Relaxed structures from a DFT study of interstitial H next to interstitial H in SiC (P63mc)

They can include metastable forms and reference structures, such as a clean host or a free molecule. Learned potentials proposed many of the starting structures, and made any amorphous part.

A periodic cell (C80H2Si80), relaxed in HSE06:
162
Lattice="-6.1558 10.6622 0 7.6948 -2.6655 -10.0772 -12.3116 -5.3311 0" pbc="T T T"
C -6.178 -5.344 -8.203
C -3.057 -5.343 -8.202
C -7.712 -2.657 -8.196
C -1.521 -2.655 -8.195
C 1.543 -2.664 -8.189
C 4.616 -2.671 -8.189
C -4.617 -2.641 -8.202
C -9.235 -0.001 -8.189
C -6.159 0.003 -8.188
C -3.075 0.005 -8.188
C 0.001 0.004 -8.189
C 3.072 0.001 -8.189
C -10.773 2.647 -8.196
C -7.694 2.662 -8.188
C -4.617 2.666 -8.188
C -1.54 2.667 -8.189
C 1.535 2.667 -8.189
C -6.15 5.332 -8.188
C -3.077 5.329 -8.189
C -0.001 5.328 -8.189
Si -4.617 -6.254 -7.566
Si 0.008 -3.552 -7.558
Si -6.186 -3.537 -7.567
Si -3.047 -3.536 -7.566
Si -7.699 -0.885 -7.558
Si -4.617 -0.879 -7.562
Si -1.535 -0.882 -7.557
Si 1.537 -0.887 -7.558
Si 4.608 -0.893 -7.563
Si -9.232 1.772 -7.558
Si -6.156 1.777 -7.558
Si -3.077 1.779 -7.558
Si -0.001 1.779 -7.558
Si 3.071 1.778 -7.558
Si -7.687 4.439 -7.562
Si -4.614 4.442 -7.558
Si -1.539 4.441 -7.558
Si 1.538 4.442 -7.558
Si -3.077 7.106 -7.558
Si -0.002 7.102 -7.558
H -4.616 -4.442 -7.191
H -4.619 -4.442 -6.444
C -7.704 -6.225 -5.665
C -9.238 -3.553 -5.662
C -6.178 -3.542 -5.651
C -3.056 -3.541 -5.651
C -10.773 -0.888 -5.663
C -7.697 -0.886 -5.662
C -4.617 -0.878 -5.665
C -1.537 -0.885 -5.662
C 1.537 -0.888 -5.663
C -12.313 1.773 -5.662
C -9.233 1.775 -5.662
C -6.156 1.777 -5.663
C -3.077 1.779 -5.663
C -0.001 1.779 -5.663
C -10.773 4.417 -5.65
C -7.686 4.438 -5.665
C -4.615 4.442 -5.663
C -1.539 4.442 -5.663
C -6.151 7.109 -5.662
C -3.078 7.106 -5.664
Si -6.174 -5.342 -5.029
Si -7.707 -2.659 -5.028
Si -1.526 -2.658 -5.029
Si -4.617 -2.645 -5.029
Si -9.234 0 -5.039
Si -6.157 0.003 -5.039
Si -3.076 0.004 -5.04
Si 0.001 0.003 -5.04
Si 3.074 0 -5.04
Si -10.773 2.652 -5.028
Si -7.693 2.664 -5.04
Si -4.617 2.666 -5.04
Si -1.539 2.666 -5.039
Si 1.536 2.667 -5.038
Si -9.216 5.321 -5.029
Si -6.152 5.331 -5.04
Si -3.077 5.33 -5.04
Si -0.001 5.329 -5.038
Si -4.614 7.997 -5.04
Si -1.541 7.993 -5.04
C -9.234 -5.331 -3.15
C -6.156 0 -3.15
C -3.078 0 -3.151
C 0.001 0 -3.151
C -13.851 2.665 -3.151
C -7.695 2.666 -3.151
C -4.618 2.666 -3.151
C -1.54 2.666 -3.15
C -6.156 5.332 -3.151
C -3.079 5.331 -3.152
C -4.615 7.998 -3.151
C -10.774 -2.665 -3.149
C -7.699 -2.663 -3.142
C -4.617 -2.663 -3.145
C -12.312 -0.001 -3.149
C -9.234 0 -3.15
C -10.773 2.661 -3.143
C -12.314 5.33 -3.145
C -9.232 5.33 -3.145
C -7.69 7.999 -3.143
Si -10.773 -4.443 -2.52
Si -7.698 -4.441 -2.515
Si -12.313 -1.777 -2.517
Si -9.236 -1.775 -2.516
Si -6.158 -1.775 -2.516
Si -3.076 -1.775 -2.516
Si -13.852 0.888 -2.521
Si -10.772 0.886 -2.516
Si -7.694 0.889 -2.52
Si -4.617 0.889 -2.519
Si -1.539 0.888 -2.521
Si -15.389 3.554 -2.519
Si -12.312 3.551 -2.515
Si -9.233 3.551 -2.516
Si -6.156 3.555 -2.52
Si -3.079 3.555 -2.521
Si -10.773 6.22 -2.519
Si -7.692 6.221 -2.517
Si -4.617 6.221 -2.521
Si -6.153 8.886 -2.517
C -10.773 -4.445 -0.627
C -12.312 -1.777 -0.622
C -9.232 -1.774 -0.624
C -6.155 -1.776 -0.623
C -13.854 0.89 -0.628
C -10.77 0.889 -0.625
C -7.692 0.891 -0.626
C -4.616 0.889 -0.624
C -1.539 0.885 -0.628
C -15.39 3.554 -0.625
C -12.312 3.553 -0.622
C -9.233 3.554 -0.623
C -6.156 3.555 -0.625
C -3.081 3.556 -0.628
C -13.851 6.22 -0.622
C -10.773 6.219 -0.625
C -7.695 6.22 -0.623
C -4.62 6.221 -0.628
C -9.233 8.885 -0.623
C -6.155 8.883 -0.625
Si -10.769 -2.668 -0.004
Si -7.694 -2.664 0
Si -12.312 0.005 -0.004
Si -9.229 0.003 -0.004
Si -6.154 0.001 -0.001
Si -3.077 -0.001 -0.001
Si 0 -0.004 -0.006
Si -13.852 2.665 0
Si -10.772 2.666 0
Si -7.694 2.667 -0.001
Si -4.618 2.667 -0.002
Si -1.544 2.663 -0.005
Si -15.39 5.33 0
Si -12.312 5.331 0
Si -9.234 5.331 0
Si -6.157 5.332 -0.001
Si -3.082 5.333 -0.007
Si -10.772 7.996 0
Si -7.694 7.996 -0.001
Si -4.617 7.996 -0.001

A periodic cell (C80H2Si80, charge -1, net moment 1 μB), relaxed in HSE06:
162
Lattice="-6.1558 10.6622 0 7.6948 -2.6655 -10.0772 -12.3116 -5.3311 0" pbc="T T T"
Si -3.078 -5.332 -10.076
Si 0.001 -5.331 -10.076
Si -4.616 -2.666 -10.076
Si -4.615 2.665 -10.076
Si 1.54 2.664 -10.074
Si 4.616 2.662 -10.071
Si 1.536 7.997 -10.07
C -6.148 -5.325 -8.201
C -3.077 -5.329 -8.188
C -7.696 -2.669 -8.184
C -4.613 -2.665 -8.187
C -1.536 -2.666 -8.188
C 1.54 -2.665 -8.195
C 4.616 -2.645 -8.214
C -9.232 0 -8.19
C -6.157 -0.002 -8.191
C -3.077 0.001 -8.188
C -0.006 0.003 -8.202
C 3.076 0.001 -8.194
C -10.778 2.665 -8.183
C -7.696 2.665 -8.191
C -4.618 2.662 -8.187
C -1.54 2.669 -8.19
C 1.539 2.662 -8.186
C -6.158 5.334 -8.187
C -3.096 5.315 -8.221
C 0.013 5.323 -8.201
Si -4.617 -6.22 -7.558
Si -6.153 -3.554 -7.558
Si -3.074 -3.553 -7.556
Si -7.696 -0.89 -7.559
Si -4.618 -0.887 -7.56
Si -1.538 -0.888 -7.559
Si 1.532 -0.886 -7.566
Si 4.625 -0.878 -7.568
Si -9.238 1.777 -7.559
Si -6.159 1.774 -7.561
Si -3.076 1.779 -7.558
Si -0.003 1.778 -7.559
Si -7.694 4.443 -7.559
Si -4.621 4.44 -7.562
Si 1.542 4.44 -7.559
Si -1.541 4.461 -7.559
Si -3.065 7.093 -7.574
Si 0.008 -3.55 -7.546
Si 3.077 1.77 -7.544
Si -0.02 7.103 -7.546
H -1.578 6.254 -6.724
C -7.659 -6.195 -5.696
C -9.235 -3.572 -5.656
C -3.073 -3.552 -5.662
C -6.15 -3.549 -5.664
C -10.773 -0.891 -5.662
C -7.697 -0.892 -5.663
C -4.618 -0.887 -5.665
C -1.545 -0.888 -5.664
C 1.504 -0.867 -5.695
C -9.235 1.778 -5.662
C -6.158 1.774 -5.665
C -3.079 1.775 -5.663
C -0.003 1.778 -5.664
C -10.764 4.446 -5.663
C -7.69 4.444 -5.664
C -4.621 4.434 -5.665
C -1.538 4.429 -5.651
C -6.137 7.118 -5.656
C -3.076 7.064 -5.688
C -12.324 1.789 -5.644
Si -6.15 -5.327 -5.046
Si -7.703 -2.676 -5.043
Si -4.614 -2.664 -5.042
Si -1.525 -2.667 -5.041
Si 3.078 -0.066 -5.014
Si -12.31 0.007 -5.031
Si -9.236 -0.002 -5.042
Si -6.16 -0.003 -5.043
Si -3.08 -0.002 -5.042
Si -0.004 0.002 -5.046
Si -10.778 2.668 -5.038
Si -7.696 2.666 -5.042
Si -4.62 2.662 -5.042
Si -1.537 2.657 -5.036
Si 1.546 2.656 -5.042
Si -9.228 5.332 -5.043
Si -6.15 5.343 -5.042
Si -3.084 5.317 -5.033
Si -4.561 8.038 -5.006
Si -1.605 8.043 -4.997
H -3.077 8.874 -4.397
C -10.776 -2.663 -3.15
C -7.692 -2.66 -3.152
C -4.619 -2.665 -3.153
C -9.234 -0.001 -3.151
C -6.156 0.002 -3.155
C -3.079 0 -3.153
C 0.001 -0.002 -3.152
C -7.693 2.663 -3.152
C -4.616 2.665 -3.153
C -12.313 5.33 -3.152
C -9.232 5.331 -3.154
C -6.159 5.324 -3.15
C -7.702 7.997 -3.151
C -9.233 -5.288 -3.118
C -12.308 -0.006 -3.144
C -13.81 2.643 -3.108
C -10.763 2.667 -3.147
C -1.539 2.663 -3.147
C -3.08 5.33 -3.143
C -4.659 7.973 -3.113
Si -15.391 3.553 -2.593
Si -10.772 -4.436 -2.512
Si -7.695 -4.435 -2.513
Si -12.309 -1.778 -2.521
Si -9.234 -1.779 -2.521
Si -6.158 -1.775 -2.525
Si -3.08 -1.779 -2.523
Si -13.843 0.884 -2.509
Si -10.772 0.889 -2.519
Si -7.696 0.887 -2.523
Si -4.618 0.889 -2.524
Si -1.536 0.886 -2.522
Si -12.303 3.55 -2.51
Si -9.23 3.555 -2.522
Si -6.156 3.552 -2.522
Si -3.078 3.554 -2.518
Si -10.774 6.216 -2.526
Si -7.694 6.219 -2.522
Si -4.626 6.215 -2.508
Si -6.164 8.881 -2.511
C -10.778 -4.441 -0.617
C -12.309 -1.776 -0.627
C -9.234 -1.778 -0.625
C -6.158 -1.776 -0.632
C -13.852 0.882 -0.615
C -10.772 0.889 -0.623
C -7.696 0.888 -0.628
C -4.62 0.889 -0.633
C -1.538 0.89 -0.63
C -15.39 3.554 -0.642
C -12.307 3.556 -0.616
C -9.234 3.556 -0.628
C -6.156 3.553 -0.628
C -3.078 3.552 -0.625
C -13.846 6.222 -0.618
C -10.772 6.215 -0.634
C -7.694 6.218 -0.627
C -4.617 6.214 -0.615
C -9.235 8.885 -0.629
C -6.16 8.89 -0.619
Si -9.232 -0.001 0
Si -6.156 -0.001 -0.002
Si -3.078 0.004 -0.011
Si -16.921 2.671 -0.009
Si -13.86 2.669 -0.01
Si -10.772 2.667 0
Si -7.697 2.667 -0.006
Si -4.618 2.665 -0.001
Si -1.535 2.667 -0.006
Si -15.39 5.322 -0.01
Si -9.233 5.333 -0.001
Si -10.777 7.991 -0.016
Si -7.693 7.997 -0.004

A periodic cell (C80H2Si80, charge -2), relaxed in HSE06:
162
Lattice="-6.1558 10.6622 0 7.6948 -2.6655 -10.0772 -12.3116 -5.3311 0" pbc="T T T"
Si -3.08 -5.335 -10.072
Si 0.002 -5.33 -10.073
Si -4.615 -2.666 -10.075
Si -1.535 -2.666 -10.073
Si 1.545 -2.67 -10.062
Si -3.074 0.005 -10.074
Si 3.077 -0.004 -10.076
Si -10.782 2.661 -10.052
Si -4.613 2.665 -10.073
Si -1.537 2.675 -10.061
Si 1.539 2.663 -10.072
Si 4.615 2.661 -10.07
C -6.145 -5.32 -8.2
C -3.082 -5.332 -8.185
C -7.695 -2.671 -8.182
C -4.61 -2.662 -8.186
C -1.533 -2.667 -8.186
C 1.562 -2.679 -8.183
C 4.615 -2.612 -8.236
C -9.223 -0.002 -8.191
C -6.155 -0.004 -8.191
C -3.074 0.005 -8.186
C -0.002 0.004 -8.197
C 3.075 0.003 -8.193
C -10.8 2.651 -8.171
C -7.701 2.662 -8.189
C -4.623 2.655 -8.186
C -1.539 2.696 -8.178
C 1.544 2.655 -8.185
C -6.166 5.332 -8.186
C -3.129 5.297 -8.244
C 0.054 5.301 -8.233
Si -4.624 -6.237 -7.558
Si -6.151 -3.554 -7.558
Si -3.072 -3.555 -7.556
Si -7.694 -0.891 -7.559
Si -4.613 -0.884 -7.561
Si -1.534 -0.887 -7.56
Si 1.537 -0.9 -7.565
Si 4.624 -0.877 -7.575
Si -9.253 1.778 -7.56
Si -6.161 1.772 -7.562
Si -3.065 1.793 -7.559
Si -0.011 1.789 -7.56
Si -7.698 4.441 -7.56
Si -4.626 4.436 -7.57
Si 1.55 4.435 -7.569
Si 0.023 -3.549 -7.547
Si 3.075 1.766 -7.543
Si -1.537 4.558 -7.531
Si -2.99 7.047 -7.54
Si -0.101 7.051 -7.519
H -1.535 6.209 -6.951
C -7.658 -6.2 -5.698
C -9.235 -3.577 -5.654
C -3.075 -3.552 -5.662
C -6.151 -3.55 -5.663
C -10.773 -0.892 -5.665
C -7.696 -0.894 -5.663
C -4.618 -0.888 -5.665
C -1.545 -0.888 -5.664
C 1.501 -0.871 -5.692
C -9.233 1.776 -5.66
C -6.158 1.772 -5.665
C -3.079 1.774 -5.661
C -0.003 1.778 -5.662
C -10.764 4.445 -5.661
C -7.692 4.441 -5.664
C -4.622 4.433 -5.668
C -6.146 7.115 -5.655
C -3.1 7.074 -5.666
C -12.313 1.793 -5.627
C -1.539 4.42 -5.635
Si -6.152 -5.332 -5.048
Si -7.705 -2.679 -5.043
Si -4.616 -2.665 -5.042
Si -1.527 -2.668 -5.042
Si 3.078 -0.079 -5.007
Si -12.317 0.01 -5.034
Si -9.238 -0.003 -5.044
Si -6.16 -0.003 -5.044
Si -3.079 0 -5.042
Si -0.002 0.003 -5.048
Si -10.779 2.666 -5.034
Si -7.697 2.664 -5.042
Si -4.618 2.665 -5.045
Si -1.537 2.661 -5.033
Si 1.545 2.656 -5.044
Si -9.23 5.33 -5.044
Si -6.149 5.34 -5.045
Si -3.078 5.325 -5.039
Si -4.568 8.03 -5.007
Si -1.597 8.027 -5.006
H -3.075 8.895 -4.379
C -7.692 -2.659 -3.152
C -4.62 -2.666 -3.153
C -6.156 0.002 -3.157
C -3.079 -0.001 -3.153
C 0.001 -0.001 -3.154
C -7.692 2.663 -3.151
C -4.616 2.665 -3.154
C -12.314 5.329 -3.152
C -9.231 5.33 -3.156
C -6.158 5.322 -3.152
C -7.702 7.997 -3.151
C -9.234 -5.279 -3.111
C -10.777 -2.662 -3.149
C -12.306 -0.006 -3.14
C -9.233 -0.001 -3.15
C -13.808 2.643 -3.109
C -10.758 2.669 -3.141
C -1.539 2.66 -3.142
C -3.081 5.329 -3.141
C -4.661 7.974 -3.112
Si -15.39 3.556 -2.606
Si -10.774 -4.435 -2.508
Si -7.695 -4.433 -2.51
Si -12.31 -1.777 -2.52
Si -9.236 -1.779 -2.52
Si -6.159 -1.773 -2.525
Si -3.08 -1.779 -2.52
Si -13.843 0.884 -2.51
Si -10.772 0.89 -2.517
Si -7.694 0.887 -2.519
Si -4.618 0.889 -2.524
Si -1.534 0.885 -2.519
Si -12.302 3.549 -2.509
Si -9.229 3.556 -2.516
Si -6.155 3.552 -2.522
Si -3.077 3.554 -2.518
Si -10.773 6.214 -2.525
Si -7.693 6.217 -2.523
Si -4.625 6.216 -2.509
Si -6.162 8.884 -2.511
C -10.782 -4.443 -0.612
C -12.308 -1.776 -0.625
C -9.235 -1.778 -0.623
C -6.161 -1.774 -0.637
C -13.851 0.881 -0.614
C -10.77 0.89 -0.62
C -7.692 0.887 -0.625
C -4.622 0.889 -0.637
C -1.535 0.889 -0.632
C -15.388 3.554 -0.646
C -12.306 3.556 -0.615
C -9.231 3.56 -0.623
C -6.155 3.552 -0.628
C -3.078 3.55 -0.623
C -13.846 6.222 -0.615
C -10.771 6.212 -0.638
C -7.692 6.214 -0.634
C -4.617 6.213 -0.614
C -9.234 8.883 -0.628
C -6.155 8.892 -0.625
Si -3.078 0.009 -0.01
Si -16.92 2.672 -0.009
Si -13.86 2.67 -0.011
Si -7.696 2.667 0
Si -1.535 2.664 -0.004
Si -15.392 5.32 -0.008
Si -10.783 7.988 -0.016
Si -7.683 7.991 -0.008
